Relaxed surfaces of BaV8O21 (P-1)

Miller indices refer to the conventional cell with roughly a = 7.2 Å, b = 7.9 Å, c = 15.2 Å, alpha = 89.8°, beta = 90.0°, gamma = 76.7°. A slab's termination, or an adsorbate's site, needn't be the most stable one. Unless it was free, the lattice is the bulk crystal's, which may come from another functional.

A (11-2) slab (6 Ba, 126 O and 48 V atoms), relaxed in r2SCAN with the first 99 atoms held:
180
Lattice="9.2469 0 0 1.2035 18.9568 0 0 0 31.5622" pbc="T T F"
O 5.733 17.949 12.197
V 8.314 3.173 12.303
O 8.114 6.598 12.274
O 1.901 10.203 12.298
V 6.068 0.427 12.44
O 7.191 1.8 12.372
O 4.438 12.353 12.445
O 0.605 4.608 12.547
O 7.472 15.959 12.469
O 8.938 13.94 12.759
O 2.75 2.939 13.008
O 6.809 11.124 12.974
O 4.958 15.424 13.114
V 1.279 1.07 13.185
O 4.709 1.489 13.157
V 8.296 12.418 13.299
O 1.532 18.758 13.307
O 5.732 5.875 13.363
V 6.103 16.471 13.399
V 7.431 7.896 13.59
O 7.838 18.455 13.617
O 2.773 5.568 13.714
V 5.272 11.903 13.731
V 1.814 4.336 13.838
O 8.688 8.862 13.817
O 7.619 3.905 13.868
O 0.326 2.434 14.005
O 6.789 13.129 14.157
Ba 9.694 16.342 14.242
O 4.532 10.452 14.314
O 9.271 11.887 14.446
O 2.469 0.781 14.469
O 5.135 3.6 14.644
V 6.257 4.971 14.579
O 6.184 8.492 14.571
V 4.013 2.228 14.71
O 5.289 17.664 14.718
O 7.801 6.418 14.82
O 2.203 14.269 14.843
Ba 1.779 9.814 15.047
O 6.941 15.705 14.975
O 4.684 13.027 15.132
O 0.697 4.765 15.284
O 2.651 3.294 15.421
V 8.456 2.864 15.451
O 2.785 17.294 15.472
O 7.497 1.631 15.575
V 6.201 14.253 15.558
O 3.635 7.701 15.672
V 4.043 18.26 15.699
O 4.538 1.324 15.926
V 5.371 9.685 15.889
O 0.695 7.398 15.982
V 3.177 13.738 15.99
O 5.561 5.711 16.131
V 8.991 6.13 16.104
O 6.515 10.732 16.175
O 7.52 4.26 16.281
O 4.665 15.033 16.314
O 2.536 12.216 16.53
O 0.418 2.591 16.742
V 4.202 6.773 16.849
O 4.002 10.197 16.82
O 7.036 13.803 16.843
O 3.079 5.399 16.917
O 2.156 0.602 17.014
V 1.956 4.026 16.985
O 9.573 15.953 16.991
O 5.741 8.208 17.092
O 4.826 17.54 17.304
O 2.697 14.723 17.52
O 7.885 6.539 17.553
O 8.89 0.067 17.659
V 6.414 4.669 17.73
O 0.597 5.088 17.703
V 4.184 16.017 17.844
V 0.787 1.114 17.945
O 5.463 3.401 17.852
O 1.62 9.475 17.909
V 3.319 11.495 18.135
O 2.523 3.098 18.162
O 7.908 9.168 18.259
V 1.16 15.502 18.276
O 3.507 7.505 18.413
V 6.949 7.935 18.383
O 4.576 12.462 18.362
O 5.461 6.034 18.55
O 2.678 16.728 18.703
Ba 4.379 0.985 18.787
O 9.668 14.051 18.86
O 7.604 4.381 19.014
O 5.159 15.487 18.991
V 2.145 8.571 19.125
O 2.072 12.092 19.117
O 1.023 7.199 19.19
O 9.221 2.307 19.263
V 9.148 5.828 19.255
O 3.689 10.018 19.365
O 7.338 17.868 19.388
O 6.352 15.802 7.558
O 10 12.605 7.708
O 9.207 8.405 7.885
O 8.589 17.232 8.638
O 0.623 2.204 8.777
V 6.923 16.509 8.852
O 2.455 14.256 8.975
V 1.237 13.148 9.117
O 2.546 0.308 9.371
V 9.643 8.262 9.393
O 5.781 17.585 9.447
O 1.818 9.192 9.784
O 9.513 6.536 9.868
V 1.405 1.577 9.988
O 1.332 18.798 9.976
O 7.051 15.209 10.15
V 9.352 17.763 10.129
O 1.86 11.86 10.243
O 9.12 13.809 10.153
O 2.667 2.81 10.316
O 6.313 10.71 10.322
O 8.731 9.351 10.489
Ba 4.357 14.418 10.617
V 4.522 18.349 10.714
O 4.775 1.111 10.783
Ba 5.944 5.955 10.818
O 3.659 16.981 10.878
V 1.106 10.472 10.96
O 8.136 18.458 11.006
O 7.791 4.103 11.081
O 9.707 16.196 11.103
V 8.483 14.983 11.229
O 4.891 3.754 11.399
V 3.932 2.439 11.519
V 7.256 10.148 11.454
O 0.382 2.086 11.579
V 9.616 6.185 11.644
O 2.401 0.595 11.8
O 8.806 11.382 11.751
O 6.625 8.603 11.952
O 1.406 7.253 12.178
O 1.641 0.351 19.491
O 6.67 1.925 19.635
O 5.821 8.407 19.71
Ba 6.723 13.322 19.677
O 9.801 16.623 19.693
O 7.817 6.899 19.954
V 7.9 2.875 20.067
O 3.265 5.318 20.107
V 4.248 6.558 20.065
V 2.084 17.849 20.118
O 8.949 11.633 20.387
V 0.897 12.904 20.351
O 0.337 4.887 20.457
O 1.325 9.465 20.543
O 5.802 10.98 20.646
V 8.225 17.481 20.659
O 3.431 7.938 20.767
V 4.883 9.65 20.875
O 9.862 18.742 20.879
O 7.394 15.968 21.104
O 5.546 6.162 21.252
O 2.983 17.368 21.306
V 9.321 10.123 21.405
O 9.209 13.954 21.36
O 8.098 9.086 21.534
O 2.162 12.736 21.512
V 6.8 7.38 21.551
O 8 2.474 21.812
O 7.622 18.724 21.867
O 5.68 8.704 22.143
O 3.651 10.395 22.113
V 7.884 0.729 22.202
V 8.517 15.318 22.406
O 9.459 16.639 22.579
O 7.583 6.777 22.768
V 2.456 11.401 22.756
O 0.813 10.618 22.917
O 8.463 0.511 23.637
O 7.788 14.842 23.739
O 2.932 12.022 24.117

A (100) slab (4 Ba, 84 O and 32 V atoms), relaxed in r2SCAN with the first 46 atoms held:
120
Lattice="7.7451 0 0 0.2488 14.8612 0 0 0 29.345" pbc="T T F"
V 5.33 3.984 12.217
O 3.93 8.214 12.23
O 4.206 5.563 12.344
V 3.764 1.105 12.388
O 3.129 2.563 12.585
O 2.67 14.847 12.698
O 1.963 12.269 12.811
V 1.328 13.728 13.008
O 0.886 9.27 13.052
O 1.162 6.619 13.166
V 7.508 10.849 13.179
V 7.809 7.769 13.309
O 7.334 0.501 13.372
O 7.243 12.753 13.441
O 6.095 10.205 13.455
O 5.983 7.073 13.718
V 5.811 13.768 13.788
O 5.206 3.805 13.937
O 4.562 0.706 14.023
O 4.675 12.724 14.062
Ba 2.514 4.605 14.523
O 1.221 2.13 14.822
O 1.341 14.112 14.835
O 0.551 10.963 14.964
V 0.073 1.06 15.074
O 7.545 4.621 15.242
O 7.596 7.908 15.174
O 6.409 2.082 15.418
O 6.326 14.345 15.496
V 5.818 7.094 15.585
V 6.128 4.004 15.666
O 5.002 5.566 15.717
V 4.572 1.097 15.851
O 4.745 8.222 15.938
O 3.93 2.56 15.987
O 3.478 14.842 16.159
O 2.776 12.262 16.332
O 1.961 6.601 16.38
V 2.135 13.726 16.467
O 1.704 9.257 16.601
V 0.888 7.729 16.734
V 0.578 10.819 16.652
O 0.38 0.478 16.823
O 0.297 12.74 16.901
O 6.855 6.915 17.145
O 6.907 10.201 17.077
O 6.097 1.146 6.821
O 7.51 13.824 7.925
V 6.079 0.248 8.114
O 4.128 5.371 8.084
O 6.079 7.674 8.131
O 6.625 11.021 8.119
O 3.978 2.227 8.175
O 6.264 3.7 8.458
V 4.57 6.994 8.632
O 4.797 14.331 8.568
O 3.353 8.046 8.663
V 4.725 3.803 8.767
O 1.963 14.805 8.931
V 2.802 1.359 9.175
O 1.281 12.246 9.452
V 0.672 13.724 9.465
O 0.452 6.652 9.596
O 1.883 2.526 9.658
V 7.058 7.715 9.749
O 7.841 9.258 9.654
V 6.65 10.789 9.69
O 6.66 0.752 9.761
O 5.225 10.09 10.116
O 6.414 12.76 10.072
O 5.247 6.805 10.259
V 4.995 13.707 10.312
O 4.549 3.854 10.473
O 3.736 0.752 10.597
Ba 2.614 10.08 10.589
O 3.82 12.669 10.557
O 0.589 14.195 11.332
O 7.648 11.021 11.508
V 7.039 1.09 11.563
O 0.394 2.191 11.577
O 6.838 7.769 11.7
O 5.586 2.061 11.992
O 6.738 4.637 11.97
O 5.501 14.341 12.036
V 5.031 7.068 12.091
V 6.611 13.763 17.212
O 5.496 12.646 17.273
O 6.006 3.884 17.363
Ba 4.249 10.286 17.508
O 5.29 0.626 17.577
O 2.075 2.175 18.273
O 2.174 14.09 18.296
O 1.55 10.965 18.433
V 0.896 1.13 18.513
O 0.719 7.881 18.611
Ba 3.254 4.734 18.711
O 7.249 2.11 18.774
O 0.663 4.774 18.79
V 6.569 7.107 19.037
O 5.42 8.22 19.049
V 6.981 4.021 19.138
O 6.97 14.123 19.089
O 5.776 5.609 19.221
O 4.014 12.341 19.3
V 5.194 1.076 19.397
O 4.605 2.572 19.409
V 3.044 13.529 19.726
O 3.885 0.042 20.022
V 1.14 11.062 20.083
O 7.311 11.143 20.171
O 1.097 0.508 20.279
V 1.233 7.839 20.298
O 2.441 6.774 20.453
O 6.904 3.835 20.716
O 7.418 7.238 20.728
O 1.861 12.626 20.709
V 7.545 14.597 20.715
O 1.681 9.47 20.802
O 6.123 1.031 20.921
O 7.471 13.653 21.979

A (11-4) slab (8 Ba, 168 O and 64 V atoms), relaxed in r2SCAN with the first 125 atoms held:
240
Lattice="9.2469 0 0 2.2266 27.6909 0 0 0 30.5804" pbc="T T F"
O 2.469 2.173 12.147
O 5.561 7.375 12.099
O 2.651 4.858 12.222
O 5.741 10.048 12.187
V 7.126 26.427 12.21
O 9.8 21.132 12.324
O 5.982 25.344 12.284
V 8.456 4.462 12.391
V 4.202 8.613 12.428
V 8.312 19.803 12.442
O 9.961 23.825 12.436
O 1.62 11.514 12.542
O 7.52 6.054 12.717
O 5.461 22.224 12.661
O 2.072 14.382 12.824
Ba 6.914 15.787 12.839
O 7.497 3.338 12.913
O 3.079 7.339 12.944
O 7.908 11.339 12.974
Ba 10.718 26.581 13.048
O 4.086 0.295 13.063
O 7.885 8.624 13.171
O 2.924 20.145 13.227
O 4.538 3.164 13.345
V 9.319 22.565 13.445
V 1.956 6.064 13.459
V 6.949 10.215 13.496
O 7.671 18.543 13.452
O 2.403 17.024 13.604
O 7.832 21.236 13.564
O 0.418 4.629 13.7
O 3.507 9.819 13.666
O 3.689 12.505 13.74
V 10.506 15.941 13.678
V 2.839 1.181 13.794
O 0.597 7.302 13.788
O 1.582 0.193 13.897
O 7.964 26.22 13.949
V 6.414 6.916 13.952
V 2.145 11.059 13.988
V 6.295 22.22 14.022
O 7.813 23.518 14.023
O 8.77 13.996 14.124
O 5.461 8.474 14.278
O 3.226 24.82 14.296
O 9.137 16.731 14.388
O 5.463 5.758 14.483
O 1.023 9.785 14.5
O 5.83 13.812 14.516
O 2.156 2.839 14.611
O 5.832 11.096 14.721
O 10.294 22.44 14.703
O 2.523 5.573 14.876
V 9.148 8.511 15.012
V 4.879 12.654 15.048
O 5.556 21.041 15.05
O 5.707 23.742 14.977
V 7.224 25.04 14.977
O 9.711 19.377 15.102
O 1.449 12.267 15.211
V 8.454 18.389 15.205
V 0.787 3.628 15.321
O 7.604 7.065 15.259
O 7.786 9.751 15.333
O 1.629 14.941 15.299
O 8.89 2.546 15.395
O 5.688 26.025 15.435
O 3.622 1.027 15.547
V 4.344 9.354 15.503
V 9.337 13.506 15.54
V 4.201 24.696 15.554
O 6.755 16.406 15.654
O 3.408 10.946 15.829
O 10.596 27.116 15.772
O 7.207 19.275 15.936
O 3.385 8.231 16.025
Ba 2.802 20.68 15.951
O 8.214 12.231 16.055
O 3.796 16.231 16.086
Ba 4.379 3.782 16.16
O 9.221 5.187 16.175
O 3.773 13.516 16.282
O 8.059 25.037 16.339
O 9.673 8.056 16.457
V 7.091 10.956 16.571
V 2.837 15.108 16.608
O 3.559 23.435 16.564
V 5.207 27.457 16.557
O 7.538 21.916 16.716
O 3.72 26.128 16.676
O 5.553 9.521 16.812
O 8.643 14.711 16.778
V 6.394 20.834 16.79
V 7.974 6.073 16.906
O 5.732 12.195 16.9
O 8.824 17.397 16.852
O 6.717 5.085 17.009
O 1.474 0.72 17.134
O 1.626 3.421 17.061
V 2.302 11.808 17.063
V 7.28 15.951 17.099
V 2.183 27.113 17.134
O 4.659 18.889 17.235
O 6.134 2.022 17.408
O 1.349 13.366 17.39
O 5.025 21.623 17.5
O 1.351 10.65 17.595
O 6.158 14.677 17.611
O 1.718 18.704 17.628
O 7.291 7.731 17.723
O 1.72 15.988 17.833
O 6.182 27.333 17.815
O 7.658 10.466 17.987
O 8.616 0.944 18.088
V 0.886 2.242 18.089
V 5.036 13.403 18.123
V 10.014 17.546 18.159
O 5.599 24.269 18.214
O 10.691 25.933 18.162
O 6.584 17.16 18.323
V 4.342 23.281 18.317
V 5.922 8.521 18.433
O 3.492 11.957 18.371
O 3.674 14.643 18.445
O 6.764 19.833 18.411
O 7.688 3.743 7.833
O 2.776 14.696 7.799
O 7.549 8.25 7.888
O 10.563 21.287 8.399
O 3.633 22.571 8.623
O 0.446 2.272 9.007
V 8.388 3.505 9.207
O 0.408 4.873 9.181
V 6.77 8.243 9.256
V 3.153 15.053 9.297
V 2.17 22.27 9.311
O 5.822 9.76 9.379
O 4.673 15.894 9.43
O 4.829 18.763 9.446
O 5.835 6.727 9.451
O 2.706 6.182 9.626
O 10.414 23.799 9.716
O 7.21 1.938 9.799
O 9.149 17.568 9.757
O 2.347 16.488 9.957
O 2.553 3.489 10.07
Ba 1.853 10.878 10.056
Ba 5.472 21.34 10.057
V 1.773 5.084 10.27
O 2.665 13.665 10.33
V 4.186 17.531 10.301
V 1.2 2.099 10.616
O 7.509 4.775 10.59
O 7.88 7.946 10.573
O 6.751 12.066 10.571
V 5.574 11.005 10.657
O 7.894 23.003 10.695
O 7.174 27.419 10.671
V 6.072 1.194 10.82
O 2.744 21.349 10.814
V 9.127 24.04 10.847
O 4.876 2.445 10.906
V 10.24 17.386 10.874
O 2.634 18.606 10.937
O 0.791 0.592 11.042
V 6.211 5.938 10.986
O 3.621 9.095 11
O 4.101 11.812 10.963
O 7.4 19.879 11.131
O 9.463 3.326 11.323
O 4.972 4.954 11.251
O 8.639 25.619 11.303
O 0.609 6.216 11.517
O 0.841 8.916 11.506
O 5.052 17.385 11.666
V 3.796 3.393 11.949
O 9.643 16.137 11.93
V 2.096 20.075 11.868
V 9.089 7.745 11.956
O 9.832 18.855 11.987
V 3.312 13.525 12.088
O 4.601 14.464 12.086
O 6.814 0.76 12.209
O 4.781 7.448 18.343
O 8.632 3.229 18.544
O 9.305 20.783 18.532
O 2.62 21.507 18.548
O 8.736 5.952 18.646
V 5.166 18.307 18.644
V 7.044 1.884 18.731
V 9.523 14.245 18.692
O 4.351 4.42 18.771
O 8.53 15.782 18.969
O 4.088 17.092 19.055
Ba 9.286 8.465 19.207
O 8.608 13.07 19.212
O 3.159 24.087 19.242
Ba 7.912 25.87 19.243
O 8.786 18.295 19.262
O 1.752 2.176 19.392
O 4.89 9.908 19.45
V 8.264 20.102 19.476
O 6.479 0.581 19.576
O 5.484 12.808 19.639
V 8.228 4.566 19.713
O 6.661 3.378 19.819
V 2.803 15.798 19.813
V 2.097 25.469 19.813
V 4.289 11.37 19.9
O 1.489 14.479 19.926
O 1.66 17.246 20.04
O 4.232 19.47 20.017
V 3.351 21.096 19.962
O 4.776 22.295 20.012
O 6.696 8.347 20.124
V 5.095 4.507 20.241
V 7.412 16.631 20.184
O 7.525 21.659 20.299
O 2.94 26.66 20.447
O 6.439 15.49 20.64
O 6.404 18.242 20.616
O 6.915 5.566 20.658
O 9.975 25.145 20.659
O 9.316 4.438 20.833
O 4.539 6.247 20.944
O 3.299 11.245 21.125
O 9.084 19.726 21.149
O 4.334 3.519 21.228
V 6.058 7.005 21.201
O 3.519 15.539 21.172
O 2.386 21.24 21.207
V 6.164 22.089 21.197
V 9.79 18.129 21.3
V 5.211 19.101 21.548
O 8.491 16.893 21.55
O 6.458 23.458 21.934
O 5.689 20.677 22.215
O 4.476 18.215 22.605
O 10.646 18.153 22.613
O 6.326 7.371 22.72

A (21-3) slab (8 Ba, 168 O and 64 V atoms), relaxed in r2SCAN with the first 104 atoms held:
240
Lattice="15.5068 0 0 5.5167 18.1762 0 0 0 29.3714" pbc="T T F"
O 11.96 4.512 12.099
O 4.275 4.427 12.217
O 16.247 8.858 12.155
O 2.81 7.105 12.401
O 9.175 16.144 12.434
O 16.938 16.169 12.431
O 10.489 7.231 12.488
V 4.584 8.015 12.522
V 12.306 8.059 12.522
O 10.915 14.034 12.679
O 18.675 14.043 12.68
V 4.999 15.086 12.89
V 12.753 15.088 12.894
O 12.005 11.647 12.977
O 4.399 11.71 12.991
V 10.947 17.688 13.01
V 18.684 17.686 13.013
O 8.361 13.646 13.15
O 16.099 13.68 13.147
O 5.375 9.405 13.202
O 1.788 4.79 13.343
O 9.511 4.832 13.269
O 13.158 9.363 13.275
O 6.34 16.185 13.272
O 14.093 16.185 13.272
O 6.57 0.515 13.398
O 14.308 0.549 13.395
V 9.502 14.685 13.532
V 17.239 14.683 13.534
O 2.764 2.485 13.554
O 10.664 2.548 13.568
V 7.68 17.285 13.654
V 15.433 17.283 13.651
O 3.994 0.152 13.865
O 11.754 0.161 13.865
V 10.363 6.136 14.023
V 2.578 6.18 14.023
O 12.18 6.963 14.057
O 4.353 7.09 14.144
O 11.248 16.202 14.114
O 19.011 16.227 14.111
O 18.395 9.768 14.327
O 6.422 5.336 14.389
O 10.709 9.683 14.446
V 4.345 10.417 14.477
V 12.097 10.429 14.503
O 1.508 0.239 14.583
O 9.282 0.208 14.63
Ba 15.601 2.749 14.57
O 14.278 5.196 14.565
O 5.015 14.363 14.607
O 12.772 14.356 14.599
O 6.456 11.996 14.741
O 16.967 7.008 14.807
Ba 15.645 9.455 14.802
O 14.231 11.965 14.788
O 8.483 16.024 14.773
O 16.24 16.017 14.765
V 3.642 1.775 14.868
V 11.393 1.787 14.895
O 5.03 2.521 14.926
O 12.851 2.436 15.044
O 9.317 6.868 14.982
O 11.386 5.114 15.228
O 3.559 5.241 15.314
V 13.161 6.024 15.349
V 5.376 6.068 15.349
O 10.007 14.178 15.258
O 17.751 14.153 15.26
O 3.984 12.043 15.506
O 11.744 12.053 15.507
V 5.822 13.097 15.721
V 13.575 13.095 15.717
O 5.075 9.656 15.804
O 12.975 9.719 15.818
V 11.754 15.695 15.839
V 19.523 15.697 15.837
O 13.951 7.414 16.029
O 9.169 11.689 15.973
O 16.937 11.655 15.977
O 2.581 2.841 16.096
O 6.227 7.372 16.102
O 7.162 14.195 16.099
O 14.916 14.195 16.099
O 10.364 2.799 16.169
O 5.156 16.701 16.225
O 12.894 16.735 16.221
O 11.34 0.494 16.381
O 3.733 0.557 16.395
V 10.308 12.692 16.361
V 18.078 12.694 16.359
V 8.502 15.293 16.478
V 16.256 15.294 16.481
O 10.34 16.346 16.692
O 18.087 16.337 16.692
V 3.433 4.145 16.85
V 11.154 4.189 16.85
O 5.249 4.973 16.884
O 4.317 14.211 16.941
O 12.08 14.236 16.938
O 12.929 5.099 16.971
O 14.998 3.346 17.216
O 11.464 7.778 17.154
O 3.778 7.692 17.273
O 8.887 5.396 8.208
O 2.682 5.977 8.42
O 15.624 5.14 8.54
O 4.207 9.788 8.505
O 13.351 0.086 8.887
O 12.379 9.337 8.857
O 12.57 16.15 8.925
O 5.522 0.306 8.959
Ba 13.645 6.708 8.989
O 4.857 15.973 9.044
O 12.524 2.54 9.217
O 11.187 6.374 9.262
V 16.984 5.575 9.383
V 9.653 5.787 9.545
O 10.642 0.17 9.597
O 2.887 0.187 9.68
O 9.696 9.494 9.678
O 17.263 9.497 9.745
V 12.217 1.093 9.809
V 3.375 10.125 9.798
V 11.336 10.055 9.849
O 17.883 16.134 9.913
O 10.155 16.203 9.893
V 19.599 16.989 9.946
V 11.791 17.08 9.901
V 4.625 1.33 10.097
O 7.864 0.181 10.232
O 5.562 2.645 10.24
O 11.748 11.749 10.156
O 15.299 15.747 10.229
O 7.557 15.765 10.189
O 0.099 0.124 10.261
O 16.36 7.054 10.295
O 3.722 11.818 10.291
O 8.663 7.081 10.468
V 16.451 16.724 10.649
V 8.678 16.784 10.61
O 9.533 4.478 10.74
O 1.989 4.559 10.764
V 1.405 0.991 10.854
V 9.123 1.042 10.916
O 3.084 2.285 10.859
O 10.795 2.219 11.013
V 17.291 8.235 11.149
V 9.505 8.375 11.219
O 3.682 8.981 11.157
O 4.914 0.268 11.413
O 12.721 0.253 11.366
O 11.335 9.2 11.408
O 13.344 7.347 11.534
O 0.756 2.183 11.781
O 8.381 2.202 11.795
O 5.699 7.173 11.762
O 9.7 11.844 11.781
V 11.202 12.425 11.775
O 11.99 16.439 11.758
O 19.745 16.38 11.777
Ba 6.953 4.486 11.87
V 18.748 12.341 11.945
O 13.277 13.966 11.894
V 2.846 3.685 12.012
V 10.607 3.668 12.013
O 5.652 13.958 11.952
O 7.642 17.999 11.982
O 15.374 18.011 11.986
O 8.428 9.148 12.104
Ba 7.066 11.536 12.18
O 17.408 11.567 12.254
O 13.837 0.638 17.117
Ba 8.673 0.668 17.191
O 7.311 3.056 17.268
V 5.131 8.536 17.358
V 12.893 8.519 17.359
O 5.882 12.369 17.385
O 13.613 12.381 17.389
O 15.603 16.422 17.419
V 18.014 18.039 17.426
Ba 8.785 7.718 17.502
O 7.978 16.415 17.477
O 6.038 0.36 17.591
O 10.039 5.031 17.609
O 7.358 10.002 17.577
O 14.983 10.021 17.591
O 9.266 13.941 17.613
O 17.017 14.001 17.594
V 10.054 17.955 17.597
O 2.395 4.857 17.837
O 4.404 3.004 17.964
O 10.825 11.936 17.959
O 18.525 11.951 18.005
O 12.057 3.223 18.215
V 6.234 3.829 18.152
V 13.954 3.969 18.222
O 4.944 9.985 18.359
O 12.655 9.919 18.512
V 6.616 11.162 18.455
V 14.334 11.213 18.517
O 13.749 7.645 18.608
O 6.205 7.726 18.632
V 4.804 13.657 18.722
V 12.578 13.596 18.761
O 7.075 5.123 18.903
O 12.017 0.387 19.08
O 14.886 5.15 19.077
O 10.177 9.56 19.132
O 7.875 12.023 19.14
O 15.639 12.08 19.111
O 5.956 14.634 19.143
O 3.991 0.455 19.215
O 13.698 14.615 19.182
V 11.113 10.874 19.275
V 17.163 13.391 19.425
V 4.402 2.149 19.523
V 9.464 13.3 19.471
O 11.1 14.177 19.478
O 18.879 14.246 19.458
V 12.364 2.079 19.574
O 13.982 2.707 19.626
V 3.521 11.111 19.562
O 6.043 2.71 19.694
O 12.852 12.017 19.691
V 6.086 6.417 19.826
O 5.097 12.034 19.774
V 14.261 6.629 19.989
O 4.552 5.83 20.11
O 3.215 9.664 20.155
O 16.398 14.407 20.328
Ba 2.094 5.496 20.382
O 10.216 11.898 20.412
O 8.685 14.23 20.447
O 3.359 2.867 20.515
O 17.894 12.118 20.484
O 15.622 7.064 20.832
O 11.531 2.416 20.866
O 13.056 6.227 20.951
O 6.852 6.808 21.163
